Relaxed point defects in MgWO4 (P2/c)

Each is one defect in a periodic cell, named by the atoms that it adds and removes. Nearby atoms may have rearranged, and its site needn't be the most stable one. Unless it was free, the lattice is the bulk crystal's, which may come from another functional.

W in place of one O atom (Mg16O63W17, charge +3, atomic moments summing to 0.9 μB), loosely relaxed in r2SCAN:
96
Lattice="9.3696 -5.6866 0.0348 -9.3696 -5.6866 -0.0348 0.1232 -5.6866 -9.845" pbc="T T T"
O 1.404 -9.165 -9.569
O -3.194 -9.064 -9.578
O -3.256 -14.817 -9.535
O 1.397 -14.926 -9.396
O 1.226 -12.077 -9.352
O 5.932 -12.056 -9.333
O -3.425 -12.048 -9.348
O 1.117 -6.325 -9.312
Mg -0.279 -16.011 -8.764
W -2.226 -13.173 -8.602
W 2.432 -13.134 -8.588
Mg 0.074 -10.401 -8.602
Mg 4.807 -10.404 -8.601
Mg -4.203 -10.318 -8.566
W 2.441 -7.672 -8.599
W -2.233 -7.476 -8.634
W -6.921 -10.822 -8.544
O -1.035 -12.057 -7.867
O -1.049 -6.34 -7.865
O -5.655 -12.092 -7.766
O 3.644 -12.068 -7.845
O -5.82 -9.215 -7.821
O -1.238 -14.772 -7.672
O 3.462 -9.176 -7.656
O -1.22 -9.123 -7.681
O 1.457 -13.654 -7.053
O -3.269 -7.947 -7.103
O 1.391 -7.894 -7.044
O 6.107 -7.936 -7.036
O 1.23 -10.689 -6.883
O 5.913 -10.673 -6.871
O -3.4 -10.724 -6.825
Mg -4.544 -6.642 -6.194
Mg 0.069 -12.363 -6.142
W -2.221 -9.565 -6.12
W 2.425 -9.604 -6.115
W 7.094 -9.565 -6.102
Mg -0.049 -6.78 -6.142
Mg 4.842 -6.69 -6.09
W -6.849 -9.47 -6.049
O -1.015 -5.003 -5.487
O -5.76 -10.718 -5.429
O -1.028 -10.677 -5.39
O 3.613 -10.703 -5.374
O -5.902 -7.921 -5.312
O -1.283 -7.949 -5.206
O 3.425 -7.921 -5.23
O 8.106 -7.924 -5.206
O 1.332 -3.526 -4.655
O -3.314 -9.132 -4.611
O 1.397 -9.149 -4.57
O 6.083 -9.146 -4.568
O 1.2 -6.357 -4.533
O 1.232 -12.114 -4.439
O -3.5 -6.373 -4.445
O 5.879 -6.372 -4.379
W 2.369 -7.472 -3.759
Mg -4.624 -10.414 -3.713
Mg 0.022 -10.386 -3.665
Mg 4.777 -10.416 -3.674
W -6.953 -7.478 -3.659
W -2.327 -7.494 -3.68
W 7.093 -7.475 -3.661
Mg -0.003 -4.756 -3.71
O -1.069 -12.055 -2.978
O -1.112 -6.38 -2.964
O -6.015 -9.154 -2.854
O -5.787 -6.354 -2.928
O 3.549 -6.418 -2.937
O 3.417 -9.172 -2.774
O -1.328 -9.123 -2.775
O -1.27 -3.448 -2.796
O -3.367 -7.901 -2.143
O 1.336 -7.936 -2.147
O 6.065 -7.908 -2.121
O 1.358 -2.21 -2.144
O 1.157 -5.021 -2.002
O 5.767 -4.98 -1.961
O 1.176 -10.67 -1.923
O -3.54 -4.972 -1.95
W -2.415 -9.55 -1.269
W 2.33 -9.446 -1.322
W -2.292 -3.865 -1.268
W 2.331 -3.91 -1.253
Mg -0.04 -6.658 -1.227
Mg 4.704 -6.67 -1.219
Mg -4.639 -6.634 -1.204
Mg -0.031 -0.972 -1.246
O -1.233 -10.733 -0.609
O -1.132 -4.994 -0.496
O 3.529 -4.982 -0.478
O -1.319 -7.958 -0.29
O -6.027 -7.885 -0.35
O 3.279 -7.904 -0.314
O -5.824 -4.874 -0.304
O -1.298 -2.228 -0.311

W in place of one O atom (Mg16O63W17, charge +1, atomic moments summing to 0.7 μB), loosely relaxed in r2SCAN:
96
Lattice="9.3696 -5.6866 0.0348 -9.3696 -5.6866 -0.0348 0.1232 -5.6866 -9.845" pbc="T T T"
O -3.191 -9.099 -9.557
O 1.404 -9.132 -9.553
O 6.125 -9.144 -9.498
O 1.294 -14.836 -9.377
O -3.372 -12.08 -9.392
O 1.234 -12.039 -9.356
O 1.105 -6.322 -9.352
O 5.926 -12.066 -9.328
Mg -0.274 -16.059 -8.73
W -2.202 -13.188 -8.603
W 2.435 -13.103 -8.584
W -6.952 -10.734 -8.621
Mg -4.246 -10.413 -8.612
Mg 0.096 -10.381 -8.603
Mg 4.79 -10.383 -8.591
W 2.455 -7.58 -8.583
W -2.246 -7.492 -8.624
O -1.017 -12.065 -7.864
O -5.817 -9.175 -7.882
O -5.585 -12.061 -7.846
O 3.651 -12.034 -7.84
O -1.058 -6.366 -7.846
O -1.241 -14.793 -7.668
O -1.222 -9.125 -7.682
O 3.48 -9.132 -7.643
O -3.275 -7.936 -7.086
O 1.472 -13.615 -7.046
O 1.405 -7.916 -7.031
O 6.115 -7.93 -7.035
O -3.391 -10.714 -6.854
O 1.235 -10.688 -6.892
O 5.914 -10.674 -6.865
W -6.893 -9.555 -6.168
Mg -4.584 -6.649 -6.165
Mg 0.085 -12.352 -6.132
W -2.231 -9.559 -6.123
W 2.424 -9.585 -6.121
W 7.091 -9.567 -6.088
Mg 0.026 -6.746 -6.125
Mg 4.796 -6.694 -6.115
O -5.746 -10.718 -5.473
O -1.02 -4.995 -5.464
O -1.036 -10.669 -5.39
O 3.62 -10.693 -5.384
O -5.924 -7.92 -5.287
O -1.279 -7.925 -5.219
O 3.436 -7.941 -5.2
O 8.098 -7.918 -5.205
O 1.388 -9.165 -4.584
O 6.073 -9.153 -4.557
O -3.31 -9.135 -4.609
O 1.365 -3.502 -4.64
O 1.201 -6.414 -4.461
O 1.199 -12.094 -4.428
O -3.496 -6.369 -4.442
O 5.871 -6.379 -4.398
Mg -4.664 -10.413 -3.728
Mg 0.045 -10.396 -3.665
W -6.972 -7.514 -3.721
W -2.315 -7.483 -3.684
W 2.398 -7.521 -3.68
W 7.075 -7.479 -3.659
Mg 0.061 -4.741 -3.711
Mg 4.71 -10.402 -3.646
O -1.094 -12.055 -2.973
O -5.793 -6.395 -2.962
O -1.107 -6.372 -2.959
O 3.572 -6.397 -2.93
O -6.001 -9.159 -2.823
O -1.323 -9.128 -2.784
O -1.269 -3.445 -2.794
O 3.385 -9.164 -2.745
O 1.347 -2.236 -2.153
O -3.355 -7.894 -2.143
O 1.334 -7.94 -2.118
O 6.054 -7.904 -2.113
O -3.513 -4.973 -1.976
O 1.156 -5.007 -1.975
O 5.773 -4.975 -1.974
O 1.139 -10.672 -1.922
W -2.407 -9.551 -1.274
W -2.289 -3.87 -1.265
Mg -0.011 -0.994 -1.257
W 2.292 -9.518 -1.2
Mg -0.007 -6.662 -1.233
Mg 4.68 -6.661 -1.209
Mg -4.679 -6.63 -1.222
W 2.332 -3.88 -1.23
O -1.239 -10.736 -0.596
O -1.125 -4.993 -0.492
O 3.533 -4.978 -0.463
O -5.726 -4.977 -0.382
O -1.309 -7.961 -0.3
O 3.28 -7.908 -0.294
O -1.314 -2.226 -0.313
O 3.338 -2.21 -0.313

W in place of one O atom (Mg16O63W17, charge +5, atomic moments summing to 0.9 μB), loosely relaxed in r2SCAN:
96
Lattice="9.3696 -5.6866 0.0348 -9.3696 -5.6866 -0.0348 0.1232 -5.6866 -9.845" pbc="T T T"
O -3.167 -14.865 -9.525
O -3.329 -9.086 -9.54
O 1.489 -9.107 -9.538
O -3.233 -12.175 -9.398
O 1.312 -12.061 -9.379
O 5.923 -12.03 -9.36
O 1.312 -6.295 -9.413
Mg 4.761 -10.428 -8.582
Mg 0.118 -10.257 -8.555
W -2.302 -7.499 -8.61
W 2.477 -7.457 -8.607
W -2.071 -13.186 -8.527
Mg -4.553 -10.379 -8.526
W 2.342 -13.161 -8.429
Mg -0.009 -4.956 -8.431
O 3.676 -12.106 -7.908
O -0.945 -11.995 -7.865
O -5.689 -12.11 -7.834
O -1.087 -6.444 -7.806
O -1.179 -14.854 -7.716
O -5.959 -9.081 -7.693
O -1.29 -9.123 -7.693
O 3.475 -9.143 -7.679
O 1.427 -7.916 -7.098
O 1.311 -13.55 -7.01
O -3.321 -7.934 -7.041
O 6.212 -7.874 -7.03
O -3.486 -10.697 -6.871
O 1.255 -10.678 -6.872
O 5.912 -10.661 -6.873
O 1.247 -4.953 -6.873
W -2.313 -9.555 -6.172
W 2.457 -9.563 -6.159
Mg -4.602 -6.636 -6.16
Mg 0.018 -12.3 -6.111
W -6.922 -9.573 -6.116
W 7.113 -9.577 -6.107
Mg 0.107 -6.682 -6.139
Mg 4.819 -6.679 -6.126
O -1.1 -10.681 -5.48
O -5.742 -10.687 -5.414
O 3.632 -10.668 -5.371
O -1.065 -5.006 -5.416
O -5.924 -7.883 -5.208
O -1.219 -7.898 -5.222
O 3.445 -7.88 -5.24
O 8.124 -7.93 -5.186
O -7.942 -9.083 -4.603
O 1.425 -9.095 -4.581
O 6.076 -9.134 -4.601
O 1.197 -12.085 -4.458
O -3.221 -9.129 -4.531
O 1.24 -6.262 -4.494
O -3.502 -6.392 -4.398
O 5.857 -6.379 -4.387
Mg -0.005 -10.457 -3.892
W -2.231 -7.454 -3.751
W 2.385 -7.419 -3.794
Mg -4.647 -10.36 -3.748
Mg 4.82 -10.381 -3.707
W 7.072 -7.487 -3.671
W -6.985 -7.449 -3.696
Mg 0.041 -4.605 -3.72
O -1.145 -12.037 -2.952
O 3.546 -6.391 -2.901
O -1.117 -6.328 -2.942
O -5.892 -9.015 -2.767
O -5.975 -6.095 -2.754
O -1.315 -3.422 -2.752
O -1.107 -9.143 -2.675
O 3.451 -9.05 -2.669
O 1.118 -7.743 -2.294
O 0.989 -10.743 -2.211
O 1.375 -2.201 -2.157
O -3.214 -7.968 -2.079
O 6.016 -7.918 -2.115
O -3.521 -5.007 -1.972
O 5.864 -5.012 -2.002
O 1.198 -4.872 -2.026
W 2.687 -10.172 -1.496
Mg 4.797 -6.573 -1.299
Mg -0.038 -1.078 -1.259
W -2.483 -9.521 -1.247
W 0.421 -9.118 -1.242
Mg -4.562 -6.712 -1.161
Mg -0.011 -6.254 -1.223
W -2.381 -3.836 -1.231
W 2.422 -3.848 -1.206
O -0.938 -10.478 -0.491
O 3.574 -5.047 -0.51
O -1.151 -4.865 -0.413
O -0.982 -7.933 -0.276
O -5.637 -5.222 -0.275
O 3.418 -2.265 -0.276
O -1.375 -2.188 -0.283
O 2.075 -8.782 -0.051

W in place of one O atom (Mg16O63W17, charge +7, atomic moments summing to 0.9 μB), loosely relaxed in r2SCAN:
96
Lattice="9.3696 -5.6866 0.0348 -9.3696 -5.6866 -0.0348 0.1232 -5.6866 -9.845" pbc="T T T"
O -3.187 -14.812 -9.537
O -3.341 -9.065 -9.519
O 1.454 -9.103 -9.532
O 1.262 -14.789 -9.35
O -3.269 -12.153 -9.425
O 5.875 -11.991 -9.333
O 1.26 -6.322 -9.349
Mg -4.364 -10.57 -8.604
Mg 4.731 -10.398 -8.599
W -2.333 -7.429 -8.575
W 2.461 -7.444 -8.599
W -2.119 -13.147 -8.486
Mg 0.031 -10.084 -8.515
W 2.748 -13.638 -8.409
Mg 9.41 -10.534 -8.388
O 3.61 -12.162 -8.003
O -5.691 -12.076 -7.865
O -0.894 -11.985 -7.933
O -1.221 -14.78 -7.752
O -1.111 -6.347 -7.826
O 3.451 -9.135 -7.689
O -1.328 -9.042 -7.65
O -5.721 -9.243 -7.646
O 1.478 -13.583 -7.097
O 1.398 -7.921 -7.084
O -3.346 -7.893 -7.015
O 6.181 -7.783 -7.011
O -3.457 -10.709 -6.859
O 1.248 -10.684 -6.943
O 5.881 -10.591 -6.879
O 1.267 -4.911 -6.824
Mg 0.103 -12.311 -6.156
W 2.418 -9.563 -6.196
Mg 0.059 -6.673 -6.175
Mg -4.633 -6.6 -6.166
W -2.308 -9.556 -6.143
W 7.098 -9.531 -6.106
Mg 4.791 -6.601 -6.099
W -7.002 -9.547 -5.94
O -1.065 -10.655 -5.474
O -1.084 -4.978 -5.453
O 3.612 -10.648 -5.418
O -5.79 -10.688 -5.335
O 3.401 -7.811 -5.309
O -1.236 -13.57 -5.226
O -5.974 -7.881 -5.212
O -1.241 -7.893 -5.221
O 6.097 -9.093 -4.596
O -3.242 -9.143 -4.512
O 1.418 -9.097 -4.548
O -3.541 -6.391 -4.45
O 1.156 -6.275 -4.479
O 1.352 -3.417 -4.486
O 1.216 -12.057 -4.427
O 5.869 -6.354 -4.359
W 2.359 -7.422 -3.876
Mg 0.033 -10.474 -3.834
Mg 4.871 -10.404 -3.768
W -2.297 -7.463 -3.795
Mg -4.68 -10.387 -3.704
Mg -0.055 -4.603 -3.721
W -6.938 -7.364 -3.618
W 7.105 -7.44 -3.65
O -1.194 -6.297 -3.015
O -1.096 -11.99 -2.915
O 3.569 -9.088 -2.921
O 3.467 -6.435 -2.892
O -5.932 -9.003 -2.771
O -5.906 -6.073 -2.798
O -1.314 -3.374 -2.731
O -1.131 -9.124 -2.649
O 1.114 -7.72 -2.155
O -3.267 -7.993 -2.119
O 6.021 -7.877 -2.103
O 1.383 -2.125 -2.122
O 1.162 -10.503 -1.965
O 5.735 -5.076 -1.95
O -3.524 -4.966 -1.962
O 1.137 -4.867 -1.997
W 2.866 -9.781 -1.448
Mg -0.216 -6.14 -1.362
W -2.609 -9.557 -1.28
Mg -4.597 -6.714 -1.211
Mg 4.625 -6.706 -1.203
W -2.41 -3.766 -1.215
W 2.376 -3.824 -1.203
Mg -0.042 -1.07 -1.181
W 0.245 -8.967 -1.144
O -1.027 -10.425 -0.535
O 3.489 -5.03 -0.485
O 3.232 -8.142 -0.415
O -1.033 -7.777 -0.367
O -5.673 -5.146 -0.351
O -1.162 -4.796 -0.376
O 3.39 -2.24 -0.277
O -1.406 -2.15 -0.245

W in place of one O atom (Mg16O63W17, charge -1, atomic moments summing to 1 μB), loosely relaxed in r2SCAN:
96
Lattice="9.3696 -5.6866 0.0348 -9.3696 -5.6866 -0.0348 0.1232 -5.6866 -9.845" pbc="T T T"
O 1.172 -12.275 -9.523
O 1.458 -9.188 -9.511
O -3.23 -9.119 -9.535
O 6.138 -9.102 -9.397
O -3.489 -12.03 -9.333
O 6.003 -12.025 -9.322
O 1.233 -6.424 -9.304
W 2.472 -13.526 -8.723
W -2.363 -13.196 -8.577
Mg 0.126 -10.496 -8.615
Mg 4.698 -10.494 -8.579
Mg -4.584 -10.428 -8.621
W -2.235 -7.507 -8.615
W 2.466 -7.524 -8.58
Mg 0.087 -4.956 -8.373
O 3.589 -12.071 -7.955
O -1.058 -12.12 -7.892
O -5.74 -12.104 -7.838
O -1.039 -6.454 -7.777
O -1.208 -14.811 -7.683
O -5.901 -9.239 -7.701
O -1.236 -9.19 -7.727
O 3.451 -9.134 -7.677
O -3.288 -7.953 -7.095
O 1.394 -7.96 -7.065
O 1.477 -13.687 -6.957
O 6.066 -7.889 -6.97
O -3.465 -10.715 -6.905
O 1.214 -10.7 -6.906
O 5.905 -10.66 -6.877
O 1.239 -5.072 -6.768
Mg -4.729 -6.684 -6.297
Mg 0.128 -12.391 -6.202
W -2.262 -9.602 -6.184
W 2.392 -9.58 -6.148
W 7.096 -9.57 -6.119
W -6.983 -9.535 -6.12
Mg 0.134 -6.727 -6.073
Mg 4.707 -6.613 -6.072
O -1.065 -10.699 -5.424
O 3.609 -10.67 -5.411
O -5.731 -10.641 -5.392
O -1.071 -4.998 -5.432
O -1.265 -7.93 -5.292
O -1.245 -13.593 -5.231
O -5.92 -7.929 -5.201
O 3.374 -7.877 -5.246
O -3.284 -9.162 -4.636
O 1.359 -9.155 -4.614
O 6.091 -9.144 -4.569
O 1.204 -12.1 -4.472
O -3.527 -6.42 -4.513
O 1.393 -3.45 -4.529
O 1.166 -6.449 -4.365
O 5.889 -6.381 -4.388
W -2.291 -7.495 -3.779
Mg 0.047 -4.69 -3.757
Mg -4.649 -10.393 -3.702
Mg 0.07 -10.417 -3.685
Mg 4.738 -10.425 -3.716
W -6.956 -7.456 -3.69
W 7.118 -7.469 -3.663
W 2.421 -7.554 -3.632
O -5.733 -6.359 -2.972
O -1.159 -6.305 -3.031
O -1.095 -12.031 -2.911
O 3.433 -9.103 -2.914
O 3.585 -6.379 -2.928
O -5.947 -9.107 -2.779
O -1.267 -9.078 -2.849
O -1.285 -3.425 -2.796
O -3.363 -7.923 -2.207
O 1.307 -10.765 -2.111
O 6.057 -7.896 -2.118
O 1.39 -2.199 -2.105
O 1.303 -7.845 -2.017
O -3.521 -4.968 -1.98
O 1.15 -4.901 -2.043
O 5.843 -5.02 -1.911
Mg -0.09 -6.275 -1.374
W -2.425 -9.455 -1.319
W -2.364 -3.805 -1.257
W 2.47 -9.602 -1.233
Mg -4.694 -6.628 -1.227
Mg 4.716 -6.647 -1.196
W 2.369 -3.859 -1.22
Mg 0.108 -0.862 -1.233
O 3.553 -5.002 -0.522
O -1.136 -4.869 -0.473
O -0.807 -10.217 -0.382
O 3.58 -8.036 -0.374
O -1.453 -7.705 -0.417
O -5.843 -5.115 -0.392
W 0.462 -8.549 -0.25
O 3.371 -2.256 -0.284
O -1.317 -2.145 -0.33

W in place of one Mg atom (Mg15O64W17, charge +4), loosely relaxed in r2SCAN:
96
Lattice="9.3696 -5.6866 0.0348 -9.3696 -5.6866 -0.0348 0.1232 -5.6866 -9.845" pbc="T T T"
O -3.202 -14.808 -9.528
O -3.249 -9.086 -9.538
O 1.446 -9.101 -9.545
O 1.275 -14.959 -9.447
O 1.24 -12.073 -9.355
O -3.436 -12.011 -9.389
O 5.933 -12.054 -9.325
O 1.196 -6.309 -9.299
W -2.238 -13.111 -8.689
W 0.103 -16.122 -8.629
Mg -4.591 -10.362 -8.639
Mg 0.104 -10.354 -8.621
Mg 4.797 -10.366 -8.599
W -2.285 -7.53 -8.65
W 2.495 -7.534 -8.588
W 2.45 -13.103 -8.545
O -5.726 -12.052 -7.918
O -1.03 -12.076 -7.884
O 3.647 -12.002 -7.851
O -0.993 -6.315 -7.936
O -1.069 -14.966 -7.795
O -5.96 -9.115 -7.748
O -1.24 -9.105 -7.698
O 3.458 -9.081 -7.704
O 6.208 -7.969 -7.08
O -3.264 -7.889 -7.077
O 1.409 -7.895 -7.073
O 1.407 -13.561 -7.05
O 1.164 -4.911 -7.022
O -3.466 -10.677 -6.928
O 1.229 -10.648 -6.9
O 5.935 -10.647 -6.887
W -2.271 -9.584 -6.164
Mg 4.792 -6.672 -6.162
Mg -4.6 -6.64 -6.168
Mg 0.058 -12.315 -6.143
W 2.408 -9.55 -6.132
W -6.895 -9.482 -6.139
Mg 0.056 -6.693 -6.136
W 7.043 -9.541 -6.032
O -5.779 -10.689 -5.476
O -1.069 -10.675 -5.417
O 3.62 -10.663 -5.425
O -1.073 -4.98 -5.446
O -5.946 -7.951 -5.297
O -1.267 -7.916 -5.249
O 3.414 -7.89 -5.24
O 8.084 -7.923 -5.211
O -8.003 -9.14 -4.666
O -3.292 -9.152 -4.612
O 6.038 -9.187 -4.554
O 1.389 -9.122 -4.596
O 1.193 -6.331 -4.464
O 1.2 -12.071 -4.428
O -3.496 -6.393 -4.444
O 5.875 -6.398 -4.425
Mg 4.73 -10.469 -3.681
Mg -4.644 -10.427 -3.718
Mg 0.054 -10.389 -3.694
W -6.999 -7.495 -3.699
W -2.281 -7.497 -3.736
W 2.366 -7.453 -3.724
Mg 0.03 -4.7 -3.7
W 7.087 -7.455 -3.635
O -5.786 -6.39 -2.988
O -1.115 -6.387 -2.967
O -1.108 -12.019 -2.933
O 3.578 -6.395 -2.938
O -5.992 -9.151 -2.819
O 3.421 -9.187 -2.809
O -1.282 -9.141 -2.765
O -1.305 -3.436 -2.798
O -3.341 -7.953 -2.132
O 1.371 -7.92 -2.149
O 6.037 -7.892 -2.121
O 1.355 -2.229 -2.15
O -3.536 -4.979 -1.97
O 1.154 -4.988 -1.979
O 1.159 -10.663 -1.948
O 5.86 -5.005 -1.922
W -2.402 -9.477 -1.297
W 2.417 -9.536 -1.336
Mg -4.686 -6.635 -1.262
W -2.326 -3.865 -1.262
Mg 0.027 -1.011 -1.264
Mg 4.663 -6.67 -1.201
Mg 0.025 -6.627 -1.249
W 2.354 -3.894 -1.235
O -5.851 -4.956 -0.505
O -1.145 -4.965 -0.495
O 3.549 -4.985 -0.468
O -1.08 -10.601 -0.377
O -6.022 -7.883 -0.353
O 3.244 -7.966 -0.279
O -1.32 -7.88 -0.344
O -1.327 -2.21 -0.321

W in place of one Mg atom (Mg15O64W17, charge +3, atomic moments summing to 1 μB), loosely relaxed in r2SCAN:
96
Lattice="9.3696 -5.6866 0.0348 -9.3696 -5.6866 -0.0348 0.1232 -5.6866 -9.845" pbc="T T T"
O 1.351 -14.957 -9.456
O -3.228 -14.806 -9.546
O -3.246 -9.089 -9.54
O 1.445 -9.105 -9.539
O 1.241 -12.082 -9.36
O -3.432 -12.023 -9.384
O 5.929 -12.057 -9.329
O 1.211 -6.312 -9.304
W -2.236 -13.13 -8.682
W 0.104 -16.094 -8.623
W 2.446 -13.128 -8.557
Mg -4.583 -10.371 -8.64
Mg 0.104 -10.365 -8.621
Mg 4.79 -10.372 -8.6
W -2.273 -7.517 -8.646
W 2.482 -7.517 -8.595
O -5.72 -12.056 -7.914
O -1.033 -12.081 -7.88
O 3.641 -12.02 -7.857
O -1.004 -6.311 -7.936
O -1.146 -14.955 -7.784
O -5.936 -9.118 -7.731
O -1.238 -9.106 -7.703
O 3.453 -9.088 -7.701
O 1.407 -13.566 -7.055
O 6.183 -7.962 -7.071
O -3.263 -7.888 -7.08
O 1.408 -7.895 -7.072
O 1.172 -4.889 -6.96
O -3.462 -10.674 -6.926
O 1.224 -10.652 -6.901
O 5.913 -10.66 -6.88
W -2.269 -9.576 -6.163
Mg 4.784 -6.666 -6.156
Mg -4.608 -6.646 -6.168
Mg 0.061 -12.32 -6.144
W -6.894 -9.502 -6.14
W 2.407 -9.55 -6.138
W 7.04 -9.549 -6.05
Mg 0.061 -6.678 -6.142
O -5.766 -10.696 -5.453
O -1.069 -10.673 -5.418
O 3.614 -10.665 -5.422
O -1.081 -4.982 -5.441
O -5.952 -7.935 -5.288
O -1.266 -7.911 -5.253
O 3.414 -7.897 -5.239
O 8.087 -7.924 -5.21
O 6.04 -9.176 -4.558
O -7.987 -9.134 -4.644
O -3.297 -9.145 -4.622
O 1.386 -9.124 -4.599
O 1.191 -6.338 -4.458
O 1.194 -12.063 -4.426
O -3.498 -6.39 -4.445
O 5.877 -6.395 -4.425
Mg 4.729 -10.46 -3.682
Mg -4.643 -10.418 -3.716
Mg 0.048 -10.385 -3.691
W -7.002 -7.491 -3.703
W -2.281 -7.493 -3.729
W 2.367 -7.459 -3.719
Mg 0.036 -4.696 -3.704
W 7.086 -7.46 -3.642
O -5.785 -6.389 -2.985
O -1.108 -6.378 -2.97
O -1.106 -12.026 -2.939
O 3.577 -6.395 -2.937
O 3.416 -9.178 -2.804
O -5.987 -9.144 -2.81
O -1.298 -9.135 -2.787
O -1.302 -3.438 -2.796
O -3.333 -7.935 -2.142
O 1.368 -7.924 -2.15
O 6.039 -7.898 -2.122
O 1.351 -2.224 -2.144
O 1.166 -10.668 -1.954
O -3.531 -4.98 -1.974
O 1.153 -4.986 -1.978
O 5.847 -5.011 -1.943
W -2.396 -9.501 -1.292
W 2.417 -9.548 -1.314
Mg -4.677 -6.644 -1.262
Mg 0.023 -6.633 -1.251
W -2.325 -3.864 -1.258
Mg 0.023 -0.993 -1.255
Mg 4.67 -6.665 -1.206
W 2.353 -3.888 -1.234
O -5.829 -4.971 -0.514
O -1.14 -4.966 -0.495
O 3.546 -4.986 -0.47
O -1.09 -10.577 -0.435
O -6.022 -7.887 -0.351
O 3.27 -7.962 -0.289
O -1.322 -7.881 -0.34
O -1.325 -2.209 -0.323
